Relaxed structures from a DFT study of F on O's site in amorphous In-Ga oxide (In:Ga = 3:1)

They can include metastable forms and reference structures, such as a clean host or a free molecule. Learned potentials proposed many of the starting structures, and made any amorphous part.

A periodic cell (FGa18In54O107, charge +1), relaxed in r2SCAN:
180
Lattice="13.2629 0 0 0 13.2629 0 0 0 13.2629" pbc="T T T"
O 8.676 6.009 0.096
O 4.335 10.021 0.111
O 1.49 1.348 0.186
O 9.017 1.071 0.403
O 5.196 7.474 0.428
Ga 7.253 1.497 0.537
O 10.625 8.72 0.539
O 4.028 12.671 0.799
O 0.704 4.06 0.983
O 7.666 9.108 0.954
O 12.313 11.727 0.983
In 7.377 4.784 1.109
In 12.088 4.969 1.081
O 1 9.27 1.126
In 2.574 10.802 1.136
O 9.466 11.356 1.115
In 10.3 2.261 1.467
In 4.017 6.082 1.476
In 9.053 7.637 1.514
O 2.004 6.687 1.611
O 6.326 11.399 1.65
O 2.981 2.874 1.703
In 5.579 9.217 1.659
O 5.516 4.722 1.882
In 11.171 10.2 1.967
O 6.465 1.404 2.215
F 10.66 6.262 2.156
O 8.613 3.521 2.285
O 1.505 12.251 2.29
In 1.717 1.283 2.357
O 11.423 3.622 2.439
In 8.105 10.716 2.632
In 5.22 12.939 2.6
In 0.578 7.885 2.744
In 4.688 3.061 2.815
In 1.44 4.667 2.82
O 7.967 6.307 2.787
O 13.001 0.886 3.006
O 3.556 10.302 3.023
Ga 12.991 12.297 2.966
O 4.646 7.622 3.081
O 9.593 9.173 3.077
O 3.48 0.594 3.423
O 10.023 1.407 3.389
O 13.156 5.993 3.42
O 11.265 11.793 3.399
O 3.392 4.851 3.542
O 12.423 9.244 3.493
In 9.596 5.016 3.609
O 6.654 9.342 3.585
In 7.881 2.178 3.907
O 0.957 3.049 4.043
In 6.561 7.181 4.038
Ga 3.52 8.706 4.128
In 2.659 11.98 4.109
O 8.432 12.103 4.132
Ga 10.039 12.95 4.124
In 12.102 2.357 4.227
O 1.701 8.556 4.366
O 5.774 2.578 4.478
O 5.617 12.07 4.472
O 0.543 11.634 4.693
In 10.747 8.819 4.804
O 11.058 4.125 4.925
O 8.352 3.979 5.043
O 10.078 6.74 4.977
Ga 5.947 10.332 5.008
O 5.793 5.449 5.053
Ga 3.955 5.327 5.214
Ga 0.289 9.795 5.22
In 12.225 5.839 5.455
O 4.469 9.386 5.575
O 10.941 0.187 5.668
O 8.292 1.146 5.661
O 3.49 7.003 5.792
O 12.688 7.842 5.855
O 7.015 7.659 6.013
In 7.095 12.734 5.971
O 2.719 1.476 6.064
In 1.437 3.148 6.113
Ga 6.96 4.568 6.146
O 11.909 10.324 6.071
O 2.993 11.864 6.083
In 4.749 1.996 6.174
O 12.669 2.419 6.303
O 3.585 3.976 6.427
O 0.898 5.275 6.485
In 1.486 7.419 6.476
O 9.544 9.205 6.505
O 6.957 10.657 6.494
In 9.91 3.978 6.689
In 12.348 12.285 6.72
In 8.918 7.141 6.771
O 1.384 9.504 6.793
O 5.487 0.308 7.032
Ga 9.679 0.644 7.05
In 5.157 7.808 6.98
Ga 2.431 0.034 7.071
O 6.244 3.276 7.27
O 11.165 5.503 7.32
O 8.224 5.189 7.398
Ga 8.537 10.494 7.543
O 8.663 12.411 7.458
In 3.076 10.404 7.553
O 0.665 0.103 7.703
O 9.437 2.364 7.875
In 11.453 9.383 7.947
O 5.348 6.07 8.099
O 11.191 0.254 8.254
In 12.611 1.897 8.3
O 1.206 3.111 8.313
O 4.672 9.349 8.319
In 4.542 4.11 8.376
Ga 1.251 5.098 8.461
O 1.925 6.89 8.459
O 10.014 7.56 8.532
O 12.547 11.15 8.647
O 3.079 12.412 8.596
O 4.054 2.045 8.839
O 7.525 9.103 8.797
In 7.676 3.001 8.911
Ga 11.56 6.39 8.913
O 9.862 10.428 8.949
O 12.559 7.986 8.993
In 4.975 0.096 9.054
O 12.92 5.122 9.349
O 6.41 11.816 9.331
Ga 6.04 10.026 9.409
In 0.985 12.161 9.53
O 1.977 10.192 9.57
O 2.902 4.62 9.669
Ga 8.83 8.228 9.775
O 6.702 1.35 9.87
In 1.166 8.21 9.929
In 10.945 12.026 9.882
In 2.396 2.525 10.04
O 6.04 4.035 10.024
In 6.206 6.13 9.958
O 12.157 2.229 10.299
O 8.082 6.579 10.369
O 1.705 0.641 10.63
O 8.944 3.507 10.564
In 7.639 12.918 10.718
O 11.083 6.237 10.779
O 9.649 0.192 10.958
O 5.278 9.519 11.009
O 4.577 6.634 11.065
O 12.779 12.551 11.066
Ga 3.039 5.617 11.25
In 3.309 10.513 11.169
O 4.345 12.368 11.182
In 10.353 2.207 11.326
O 1.334 6.384 11.275
In 12.873 4.901 11.404
O 9.522 8.609 11.377
In 5.711 2.485 11.478
In 9.36 5.305 11.545
O 1.077 3.343 11.628
O 13.204 8.976 11.674
O 2.747 8.527 11.768
In 0.042 1.303 11.876
O 3.687 2.272 11.887
O 10.794 11.062 11.902
O 7.478 11.26 11.936
In 11.405 7.968 11.997
Ga 4.582 8.195 12.127
In 3.008 0.261 12.408
O 6.407 0.549 12.458
O 11.072 4.09 12.526
In 13.047 10.934 12.46
O 1.873 11.48 12.463
In 8.955 10.06 12.72
O 3.246 4.911 12.94
In 5.665 11.758 12.887
O 11.491 1.322 13.016
O 6.956 3.173 13.03
In 1.251 7.643 13.041
O 12.623 6.532 13.108
Ga 2.195 3.326 13.239
In 10.469 12.74 13.156

A periodic cell (FGa18In54O107, charge +1), relaxed in HSE06:
180
Lattice="13.2629 0 0 0 13.2629 0 0 0 13.2629" pbc="T T T"
O 8.665 5.992 0.081
O 4.324 10.04 0.111
O 1.484 1.328 0.17
O 5.175 7.5 0.413
O 9.025 1.035 0.454
Ga 7.263 1.468 0.549
O 10.627 8.71 0.534
O 4.006 12.691 0.807
O 7.673 9.1 0.932
O 12.268 11.704 0.889
O 0.743 4.087 1.005
In 7.397 4.761 1.108
In 12.097 4.929 1.055
O 1.005 9.237 1.133
In 2.551 10.78 1.131
O 9.463 11.338 1.087
In 10.286 2.233 1.5
In 4.022 6.102 1.452
In 9.058 7.64 1.495
O 2.019 6.692 1.616
In 5.594 9.225 1.63
O 6.319 11.397 1.639
O 3.002 2.793 1.706
O 5.524 4.742 1.846
In 11.19 10.214 1.943
F 10.635 6.188 2.128
O 6.489 1.38 2.228
In 1.784 1.157 2.293
O 8.636 3.537 2.312
O 1.464 12.172 2.323
O 11.508 3.539 2.385
In 8.112 10.714 2.601
In 5.225 12.931 2.604
In 4.684 3.118 2.804
In 1.435 4.702 2.84
O 7.967 6.331 2.785
In 0.586 7.904 2.762
O 9.611 9.188 3.049
O 3.559 10.293 3.003
O 13.138 0.886 3.142
O 4.657 7.616 3.065
Ga 13.028 12.306 3.14
O 3.461 0.488 3.438
O 10.067 1.413 3.421
O 13.164 6.031 3.423
O 11.284 11.828 3.358
O 3.402 4.846 3.535
O 12.415 9.256 3.495
In 9.551 5.07 3.648
O 6.666 9.337 3.553
In 7.87 2.194 3.911
In 6.549 7.192 4.028
O 0.913 3.195 4.134
Ga 3.537 8.705 4.103
In 2.671 11.905 4.126
O 8.456 12.068 4.107
Ga 10.034 12.952 4.129
In 12.147 2.424 4.209
O 1.727 8.569 4.358
O 5.742 2.575 4.452
O 5.645 12.05 4.459
In 10.733 8.864 4.789
O 0.562 11.593 4.772
O 11.046 4.179 4.892
O 8.342 3.978 5.047
O 10.092 6.79 4.982
Ga 5.977 10.314 4.992
O 5.804 5.452 5.05
Ga 3.969 5.316 5.212
Ga 0.294 9.732 5.268
In 12.245 5.862 5.448
O 4.507 9.354 5.536
O 8.291 1.112 5.608
O 10.915 0.104 5.7
O 3.497 6.978 5.813
O 12.768 7.84 5.832
O 7.001 7.665 5.998
In 7.08 12.734 5.959
O 2.713 1.501 6.09
O 11.916 10.292 6.098
O 3.013 11.854 6.095
In 4.74 2.024 6.163
In 1.417 3.161 6.155
Ga 6.972 4.596 6.163
O 12.625 2.443 6.317
O 3.605 3.978 6.436
O 0.905 5.284 6.531
In 1.521 7.401 6.511
O 9.535 9.231 6.492
O 6.969 10.666 6.48
In 9.927 4.009 6.68
In 8.911 7.189 6.75
O 1.43 9.477 6.811
In 12.332 12.259 6.751
Ga 2.421 0.032 7.049
O 5.493 0.35 7.014
Ga 9.665 0.642 7.045
In 5.154 7.801 6.974
O 6.26 3.3 7.281
O 11.194 5.513 7.311
O 8.259 5.243 7.354
Ga 8.535 10.521 7.539
O 8.617 12.442 7.47
In 3.071 10.419 7.586
O 0.657 0.095 7.688
O 9.4 2.385 7.822
In 11.432 9.402 7.977
O 5.355 6.074 8.116
O 11.175 0.27 8.26
In 12.607 1.885 8.292
O 1.19 3.11 8.336
O 4.684 9.363 8.281
In 4.548 4.11 8.384
Ga 1.242 5.105 8.486
O 1.916 6.897 8.501
O 9.999 7.577 8.522
O 3.072 12.432 8.589
O 12.545 11.166 8.652
O 7.534 9.136 8.823
O 4.054 2.058 8.852
In 7.671 2.967 8.923
Ga 11.555 6.406 8.907
O 9.872 10.482 8.914
In 4.972 0.115 9.024
O 12.553 8.001 8.983
O 6.371 11.831 9.344
O 12.913 5.144 9.37
Ga 6.027 10.035 9.406
In 0.983 12.177 9.521
O 1.967 10.209 9.591
O 2.904 4.613 9.673
Ga 8.808 8.199 9.782
O 6.687 1.347 9.885
In 1.149 8.22 9.942
In 10.928 12.061 9.877
In 2.397 2.525 10.049
O 6.045 4.02 10.035
In 6.191 6.107 9.977
O 12.16 2.208 10.284
O 8.061 6.566 10.379
O 1.697 0.648 10.629
O 8.955 3.502 10.555
In 7.618 12.91 10.727
O 11.058 6.257 10.768
O 9.61 0.221 10.929
O 5.232 9.506 10.979
O 12.778 12.553 11.045
O 4.57 6.616 11.076
In 3.289 10.513 11.195
O 4.325 12.355 11.2
In 10.364 2.201 11.304
Ga 3.031 5.601 11.26
O 1.338 6.381 11.294
In 12.88 4.91 11.405
O 9.521 8.622 11.364
In 5.714 2.476 11.495
In 9.364 5.297 11.535
O 1.075 3.341 11.643
O 13.18 8.966 11.675
O 2.725 8.526 11.78
O 10.744 11.094 11.849
In 0.035 1.301 11.866
O 3.696 2.256 11.878
O 7.439 11.253 11.932
In 11.389 7.955 12.005
Ga 4.559 8.192 12.107
In 3.006 0.258 12.393
In 13.029 10.933 12.409
O 6.41 0.542 12.466
O 11.097 4.1 12.489
O 1.853 11.469 12.474
In 8.941 10.073 12.693
O 3.255 4.891 12.946
In 5.64 11.772 12.893
O 11.476 1.32 12.986
O 6.964 3.146 13.048
O 12.617 6.51 13.099
In 1.237 7.628 13.053
In 10.492 12.726 13.16
Ga 2.192 3.321 13.261

A periodic cell (FGa18In54O107, charge -1), relaxed in r2SCAN:
180
Lattice="13.2629 0 0 0 13.2629 0 0 0 13.2629" pbc="T T T"
Ga 2.066 3.379 0.009
O 4.352 9.996 0.118
O 1.49 1.367 0.178
O 10.01 6.316 0.171
O 9.01 1.094 0.377
O 5.226 7.459 0.388
Ga 7.223 1.405 0.525
O 10.767 8.929 0.574
In 7.41 4.804 0.817
O 4.036 12.652 0.775
O 0.563 4.097 0.985
In 11.812 5.114 0.958
O 7.778 9.065 0.984
O 12.351 11.785 0.993
O 1.018 9.285 1.137
In 2.588 10.815 1.128
O 9.472 11.414 1.16
In 10.274 2.346 1.409
In 4.04 6.08 1.469
O 2.024 6.712 1.601
In 9.289 7.701 1.605
In 5.664 9.177 1.611
O 6.349 11.355 1.616
O 2.979 2.905 1.668
O 5.62 4.804 1.873
In 11.221 10.298 2.055
O 6.468 1.325 2.218
O 8.54 3.533 2.217
O 1.533 12.292 2.285
In 1.755 1.32 2.359
O 11.289 3.802 2.417
F 10.956 6.526 2.572
In 8.126 10.715 2.644
In 5.22 12.884 2.578
In 4.758 3.109 2.691
O 8.086 6.35 2.727
In 1.392 4.709 2.778
In 0.614 7.912 2.768
Ga 13.021 12.381 2.932
O 13.023 0.962 2.958
O 3.559 10.351 3.022
O 4.676 7.651 3.054
O 9.663 9.235 3.152
O 10.091 1.472 3.345
O 3.514 0.599 3.417
O 11.31 11.893 3.424
O 3.399 4.871 3.462
In 9.622 5.025 3.562
O 6.694 9.331 3.575
O 12.481 9.293 3.553
O 0.111 6.086 3.677
In 7.866 2.229 3.851
O 0.965 3.079 4.022
In 6.623 7.15 3.976
Ga 3.548 8.745 4.092
In 2.669 12.011 4.113
O 8.461 12.128 4.114
Ga 10.038 13.028 4.11
In 12.104 2.39 4.209
O 5.766 2.633 4.417
O 1.733 8.628 4.376
O 5.651 12.027 4.447
O 0.558 11.721 4.696
O 11.066 4.127 4.936
In 10.803 8.757 4.857
O 8.349 4.017 5.015
O 5.79 5.478 5.038
Ga 5.983 10.293 5.015
Ga 3.945 5.327 5.141
O 10.033 6.724 5.078
Ga 0.307 9.886 5.203
In 12.225 5.825 5.523
O 8.311 1.164 5.582
O 4.481 9.38 5.564
O 10.941 0.235 5.66
O 3.468 6.985 5.765
O 12.624 7.843 5.929
In 7.121 12.743 5.912
O 2.71 1.459 6.031
O 6.984 7.691 5.975
In 4.742 1.986 6.087
In 1.452 3.161 6.094
Ga 6.944 4.57 6.122
O 11.925 10.36 6.073
O 3.01 11.858 6.085
O 12.712 2.393 6.27
O 3.592 3.97 6.361
In 1.463 7.438 6.438
O 0.915 5.275 6.518
O 9.567 9.227 6.533
O 6.989 10.669 6.487
In 9.865 4.016 6.669
In 12.338 12.314 6.72
In 8.85 7.188 6.802
O 1.363 9.53 6.784
In 5.125 7.767 6.949
O 5.501 0.312 6.965
Ga 9.683 0.673 7.036
Ga 2.436 0.032 7.069
O 6.24 3.254 7.223
O 8.178 5.201 7.402
O 11.183 5.431 7.374
O 8.656 12.45 7.432
In 3.07 10.39 7.555
Ga 8.554 10.523 7.551
O 0.676 0.098 7.706
O 9.422 2.379 7.843
In 11.45 9.388 7.95
O 5.356 6.051 8.094
O 11.198 0.272 8.235
In 12.633 1.912 8.276
O 1.219 3.106 8.299
In 4.537 4.084 8.327
O 4.677 9.326 8.292
O 1.928 6.935 8.43
Ga 1.274 5.125 8.459
O 9.961 7.524 8.558
O 3.091 12.399 8.588
O 12.543 11.158 8.65
O 4.036 2.018 8.766
O 7.548 9.089 8.808
In 7.669 2.988 8.899
O 9.872 10.482 8.936
In 4.994 0.082 8.991
Ga 11.518 6.36 8.951
O 12.521 7.963 8.976
O 6.405 11.786 9.302
O 12.955 5.138 9.352
Ga 6.043 9.993 9.393
In 0.979 12.15 9.533
O 2.912 4.613 9.635
O 1.959 10.177 9.56
O 6.699 1.3 9.822
Ga 8.822 8.201 9.836
In 1.108 8.195 9.93
In 10.954 12.055 9.89
In 2.404 2.507 10.019
O 6.013 3.992 9.982
In 6.22 6.076 9.96
O 12.166 2.193 10.271
O 8.024 6.636 10.546
O 1.691 0.629 10.614
O 8.886 3.5 10.571
In 7.651 12.861 10.697
O 11.027 6.131 10.77
O 9.632 0.216 10.9
O 4.577 6.613 11.046
O 5.261 9.515 10.99
O 12.789 12.528 11.076
Ga 3.042 5.599 11.232
O 1.367 6.393 11.23
In 3.285 10.506 11.16
O 4.331 12.339 11.17
In 10.345 2.215 11.277
In 5.699 2.401 11.415
In 12.869 4.877 11.39
O 9.602 8.674 11.367
O 1.074 3.335 11.61
In 9.271 5.275 11.731
O 13.145 8.922 11.691
O 3.693 2.209 11.789
O 2.757 8.534 11.768
In 0.032 1.286 11.872
O 10.777 11.147 11.918
O 7.493 11.172 11.893
In 11.325 7.79 12.143
Ga 4.585 8.178 12.099
In 3.001 0.256 12.391
O 6.448 0.432 12.415
O 11.09 3.958 12.466
In 12.997 10.877 12.47
O 1.85 11.464 12.463
In 9.025 10.082 12.75
In 5.671 11.699 12.843
O 3.207 4.897 12.934
O 11.496 1.326 13.018
In 1.276 7.661 13.027
O 6.704 3.024 13.09
O 12.764 6.49 13.059
In 10.487 12.777 13.204

A periodic cell (FGa18In54O107, charge -1), relaxed in HSE06:
180
Lattice="13.2629 0 0 0 13.2629 0 0 0 13.2629" pbc="T T T"
O 1.465 1.298 0.139
Ga 1.985 3.376 0.062
O 10.03 6.38 0.132
O 4.34 9.99 0.12
O 5.201 7.463 0.393
O 8.979 1.012 0.523
Ga 7.195 1.362 0.544
O 10.775 8.972 0.548
In 7.403 4.749 0.747
O 3.941 12.644 0.793
In 11.76 5.151 0.914
O 12.284 11.79 0.855
O 0.519 4.104 1.025
O 7.779 9.061 0.965
O 1.018 9.241 1.134
In 2.556 10.77 1.123
O 9.463 11.402 1.131
In 10.213 2.333 1.469
In 4.04 6.079 1.474
O 2.037 6.708 1.6
In 9.308 7.729 1.591
In 5.673 9.169 1.595
O 6.335 11.348 1.592
O 2.916 2.793 1.683
O 5.604 4.765 1.798
In 11.261 10.351 2.022
In 1.852 1.053 2.225
O 6.325 1.34 2.187
O 8.456 3.466 2.263
O 11.153 3.9 2.352
O 1.444 12.102 2.386
F 10.951 6.574 2.55
In 4.713 3.1 2.608
In 8.138 10.711 2.602
In 5.189 12.838 2.563
In 1.357 4.742 2.795
O 8.133 6.379 2.758
In 0.625 7.953 2.789
O 3.598 10.305 2.995
O 4.716 7.618 3.05
O 9.695 9.272 3.112
O 0.029 0.935 3.222
O 10.418 1.463 3.346
Ga 13.069 12.385 3.286
O 3.474 0.429 3.434
O 3.389 4.858 3.432
O 11.326 11.93 3.415
O 6.72 9.32 3.548
In 9.63 5.046 3.554
O 0.097 6.148 3.648
O 12.489 9.342 3.563
In 7.681 2.363 3.884
In 6.654 7.158 3.972
Ga 3.586 8.705 4.082
O 8.514 12.079 4.076
Ga 10.024 13.089 4.133
O 0.815 3.331 4.178
In 2.688 11.863 4.155
In 12.153 2.418 4.254
O 5.633 2.659 4.387
O 1.779 8.651 4.365
O 5.695 12.002 4.408
In 10.788 8.841 4.836
O 11.071 4.182 4.925
O 0.577 11.659 4.901
O 8.332 4.087 5.032
O 5.803 5.493 5.032
Ga 6.021 10.281 4.993
Ga 3.966 5.308 5.109
O 10.113 6.806 5.086
O 8.397 1.123 5.333
Ga 0.299 9.749 5.306
In 12.252 5.878 5.494
O 4.54 9.342 5.528
O 10.945 0.145 5.714
O 3.495 6.96 5.768
In 7.161 12.762 5.811
O 12.776 7.876 5.87
O 7.011 7.661 5.975
O 2.682 1.489 6.053
In 4.699 2.041 6.109
O 11.919 10.305 6.137
O 3.081 11.856 6.111
In 1.417 3.19 6.151
Ga 6.965 4.681 6.182
O 12.663 2.408 6.338
O 3.596 3.994 6.372
In 1.534 7.404 6.499
O 9.543 9.269 6.515
O 6.999 10.705 6.462
O 0.915 5.298 6.585
In 9.895 4.06 6.658
In 8.903 7.233 6.783
O 1.454 9.485 6.825
In 12.352 12.261 6.76
O 5.586 0.392 6.886
In 5.152 7.767 6.938
Ga 2.426 0.029 7.048
Ga 9.734 0.663 7.065
O 6.266 3.312 7.22
O 8.24 5.272 7.406
O 11.197 5.493 7.351
O 8.612 12.516 7.383
Ga 8.539 10.568 7.529
In 3.093 10.415 7.606
O 0.682 0.072 7.715
O 9.361 2.387 7.736
In 11.398 9.414 8.018
O 5.383 6.062 8.107
O 11.205 0.284 8.268
In 12.659 1.885 8.303
O 1.218 3.102 8.338
In 4.545 4.104 8.329
O 4.706 9.335 8.26
Ga 1.272 5.128 8.505
O 1.953 6.924 8.495
O 9.973 7.595 8.554
O 3.126 12.437 8.578
O 4.05 2.03 8.708
O 12.536 11.166 8.677
O 7.554 9.13 8.824
In 5.046 0.108 8.878
In 7.67 2.966 8.894
Ga 11.523 6.387 8.948
O 12.542 7.977 8.937
O 9.855 10.583 8.89
O 6.377 11.8 9.309
O 12.942 5.147 9.368
Ga 6.038 9.999 9.407
In 0.978 12.147 9.54
O 1.962 10.196 9.582
O 2.925 4.585 9.655
O 6.695 1.288 9.81
Ga 8.794 8.192 9.839
In 1.1 8.195 9.944
In 10.928 12.111 9.899
In 2.43 2.484 10.016
O 6.017 3.973 9.978
In 6.207 6.049 9.989
O 12.161 2.18 10.268
O 8.908 3.518 10.517
O 8.004 6.637 10.536
O 1.668 0.628 10.595
O 10.999 6.173 10.745
In 7.629 12.847 10.718
O 9.574 0.284 10.858
O 5.225 9.462 10.964
O 4.574 6.551 11.088
O 12.779 12.538 11.059
O 1.374 6.37 11.244
In 3.266 10.469 11.201
O 4.311 12.27 11.209
In 10.345 2.245 11.257
Ga 3.029 5.549 11.267
O 9.6 8.704 11.34
In 5.71 2.366 11.397
In 12.867 4.881 11.388
O 1.065 3.315 11.633
O 3.723 2.129 11.722
In 9.264 5.289 11.731
O 13.131 8.918 11.672
O 2.743 8.502 11.778
In 0.002 1.277 11.86
O 7.448 11.14 11.873
O 10.701 11.207 11.853
In 11.303 7.797 12.14
Ga 4.57 8.143 12.091
In 2.987 0.215 12.338
O 6.44 0.392 12.421
O 11.106 4.004 12.398
In 12.955 10.871 12.411
O 1.816 11.428 12.466
In 9.017 10.1 12.726
In 5.641 11.682 12.842
O 11.437 1.367 12.993
O 3.181 4.836 12.963
O 12.76 6.482 13.024
In 1.263 7.634 13.036
O 6.72 2.961 13.053
In 10.508 12.779 13.228
